Relaxed structures: P-3m1 Er2O2Se(01-11) on P-3m1 AgScSe2(10-14)

2 cells of Er2O2Se(01-11) on 1 of AgScSe2(10-14), with [2-1-10] along [1-210]; the film is strained by +3.1% and +0.4% in the plane and −1.4% along its normal. The learned potential PET-MAD placed the film on the substrate, for up to three pairs of terminations. DFT then relaxed up to 6 Å on each side of the interface, with the rest of the substrate held and the rest of the film rigid, and the same atoms of each slab alone.

The interface (15 Ag, 28 Er, 28 O, 15 Sc and 44 Se atoms), relaxed in r2SCAN+rVV10:
130
Lattice="3.8851 0 0 0 14.9856 0 0 0 56" pbc="T T F"
Se 1.944 11.603 6.67
Sc 0.001 10.142 7.699
Ag 0.006 2.417 7.773
Se 0 14.815 8.021
Se 1.941 8.29 8.272
Sc 1.942 13.129 8.805
Ag 1.939 5.838 9.139
Se 1.945 3.062 9.457
Se 0.002 11.535 9.921
Sc 3.882 1.131 10.421
Ag 3.879 8.644 10.36
Se 3.884 5.879 11.111
Se 1.942 14.543 11.277
Ag 1.943 11.706 11.941
Sc 1.941 4.234 11.967
Se 1.942 8.931 12.505
Se 0 2.542 12.8
Sc 0 7.247 13.392
Ag 0 14.74 13.392
Se 0 11.952 13.984
Se 1.942 5.564 14.28
Ag 1.942 2.776 14.872
Sc 1.942 10.269 14.872
Se 1.942 14.974 15.464
Se 0 8.585 15.76
Ag 0 5.798 16.352
Sc 0 13.291 16.352
Se 0 3.01 16.944
Se 1.942 11.607 17.24
Sc 1.942 1.327 17.832
Ag 1.942 8.819 17.832
Se 1.942 6.032 18.424
Se 0 14.629 18.719
Sc 0 4.348 19.311
Ag 0 11.841 19.311
Se 0 9.054 19.904
Se 1.942 2.665 20.199
Sc 1.942 7.37 20.791
Ag 1.942 14.863 20.791
Se 1.942 12.075 21.384
Se 0 5.687 21.679
Ag 0 2.899 22.271
Sc 0 10.392 22.271
Se 0 0.111 22.863
Se 1.942 8.708 23.159
Ag 1.969 5.932 23.733
Sc 1.955 13.404 23.705
Se 1.987 3.084 24.382
Se 0.019 11.726 24.61
Sc 0.038 1.438 25.331
Ag 3.399 9.04 25.403
Se 0.094 6.333 25.746
Se 1.97 14.654 26.15
Sc 2.035 4.642 26.619
Ag 1.931 12.058 26.686
Se 0.09 2.992 27.626
Se 2.081 9.704 27.71
Ag 2.05 1.206 28.205
Sc 0.149 7.918 28.213
Se 2.081 6.161 28.799
O 0.15 8.286 30.213
O 2.084 0.673 30.373
Se 0.151 11.528 30.829
Er 2.095 9.225 30.878
Er 0.141 1.669 30.997
Se 2.086 3.842 31.068
Er 0.149 6.17 31.162
Er 2.087 13.688 31.3
O 2.092 7.205 31.881
O 0.143 14.633 31.97
O 2.092 9.703 33.059
O 0.145 2.15 33.165
Er 2.088 3.134 33.819
Er 0.149 10.652 33.789
Se 0.148 5.413 33.92
Er 2.092 7.662 34.03
Se 2.09 12.874 33.962
Er 0.146 0.153 34.108
O 0.15 8.627 34.731
O 2.089 1.09 34.778
O 2.089 3.609 36.018
O 0.147 11.102 36.018
Er 0.146 4.594 36.729
Er 2.089 12.087 36.729
Se 2.09 6.808 36.831
Se 0.147 14.301 36.831
Er 2.092 1.532 36.933
Er 0.149 9.025 36.933
O 0.148 2.516 37.643
O 2.091 10.009 37.643
O 0.147 5.041 38.913
O 2.089 12.534 38.913
Er 2.089 6.026 39.623
Er 0.146 13.519 39.623
Se 2.09 0.747 39.726
Se 0.147 8.24 39.726
Er 0.149 2.964 39.828
Er 2.092 10.457 39.828
O 2.091 3.948 40.538
O 0.148 11.441 40.538
O 2.089 6.473 41.808
O 0.147 13.966 41.808
Er 0.146 7.458 42.518
Er 2.089 14.951 42.518
Se 0.147 2.179 42.621
Se 2.09 9.672 42.621
Er 2.092 4.396 42.722
Er 0.149 11.889 42.722
O 0.148 5.38 43.432
O 2.091 12.873 43.432
O 2.09 0.368 44.737
O 0.147 7.86 44.737
Er 0.147 1.338 45.42
Er 2.089 8.831 45.42
Se 2.089 3.598 45.541
Se 0.146 11.09 45.541
Er 0.148 5.818 45.726
Er 2.091 13.31 45.726
O 2.091 6.799 46.449
O 0.149 14.292 46.449
O 0.147 1.862 47.565
O 2.09 9.355 47.565
Er 2.088 2.795 48.283
Er 0.145 10.288 48.283
Er 2.091 7.348 48.637
Er 0.148 14.841 48.637
Se 0.147 4.992 48.768
Se 2.09 12.485 48.768
O 2.091 0.823 49.202
O 0.149 8.316 49.202

The strained slab of P-3m1 Er2O2Se(01-11) alone (28 Er, 28 O and 14 Se atoms), relaxed in r2SCAN+rVV10:
70
Lattice="3.8851 0 0 0 14.9856 0 0 0 32" pbc="T T F"
O 2.094 0.724 6.704
O 0.152 8.217 6.704
Se 2.094 4.03 7.085
Se 0.152 11.522 7.085
Er 0.152 1.653 7.226
Er 2.094 9.145 7.226
Er 0.151 6.239 7.565
Er 2.094 13.732 7.565
O 2.094 7.155 8.256
O 0.152 14.648 8.256
O 0.152 2.211 9.37
O 2.094 9.704 9.37
Er 2.094 3.182 10.053
Er 0.151 10.674 10.053
Se 0.151 5.41 10.239
Se 2.094 12.902 10.24
Er 0.152 0.194 10.362
Er 2.094 7.687 10.362
O 2.095 1.149 11.025
O 0.152 8.642 11.025
O 2.093 3.631 12.293
O 0.151 11.124 12.293
Er 0.15 4.617 13.004
Er 2.093 12.109 13.004
Se 2.094 6.831 13.107
Se 0.151 14.323 13.107
Er 2.096 1.554 13.208
Er 0.153 9.047 13.208
O 0.152 2.538 13.918
O 2.095 10.031 13.918
O 0.151 5.063 15.188
O 2.093 12.556 15.188
Er 2.093 6.048 15.899
Er 0.15 13.541 15.899
Se 2.094 0.77 16.001
Se 0.151 8.262 16.001
Er 0.153 2.986 16.103
Er 2.096 10.479 16.103
O 2.095 3.971 16.812
O 0.152 11.463 16.812
O 2.093 6.495 18.083
O 0.151 13.988 18.083
Er 0.15 7.481 18.793
Er 2.093 14.973 18.793
Se 0.151 2.202 18.896
Se 2.094 9.695 18.896
Er 2.096 4.418 18.997
Er 0.153 11.911 18.997
O 0.152 5.403 19.707
O 2.095 12.895 19.707
O 2.094 0.39 21.012
O 0.151 7.883 21.012
Er 0.151 1.361 21.695
Er 2.093 8.853 21.695
Se 2.093 3.62 21.816
Se 0.15 11.113 21.816
Er 0.152 5.84 22.001
Er 2.095 13.333 22.001
O 2.095 6.822 22.724
O 0.153 14.315 22.724
O 0.151 1.885 23.84
O 2.094 9.378 23.84
Er 2.092 2.817 24.558
Er 0.149 10.31 24.558
Er 2.095 7.371 24.912
Er 0.152 14.863 24.912
Se 0.151 5.015 25.043
Se 2.094 12.508 25.043
O 2.095 0.846 25.477
O 0.153 8.339 25.477
